Relaxed crystal structures

ThRh2Ge2 (I4/mmm), relaxed in r2SCAN:
{"group": "I4/mmm", "cell": {"a": 4.176, "c": 10.388}, "sites": [["Th", "2a", 0, 0, 0], ["Rh", "4d", 0, 0.5, 0.25], ["Ge", "4e", 0, 0, 0.3777]]}

CeRh2Ge2 (I4/mmm), relaxed in r2SCAN:
{"group": "I4/mmm", "cell": {"a": 4.169, "c": 10.473}, "sites": [["Ce", "2a", 0, 0, 0], ["Rh", "4d", 0, 0.5, 0.25], ["Ge", "4e", 0, 0, 0.3745]]}

Sc2Rh2Ge (I4/mmm), relaxed in r2SCAN:
{"group": "I4/mmm", "cell": {"a": 3.584, "c": 14.837}, "sites": [["Ge", "2a", 0, 0, 0], ["Rh", "4d", 0, 0.5, 0.25], ["Sc", "4e", 0, 0, 0.3872]]}
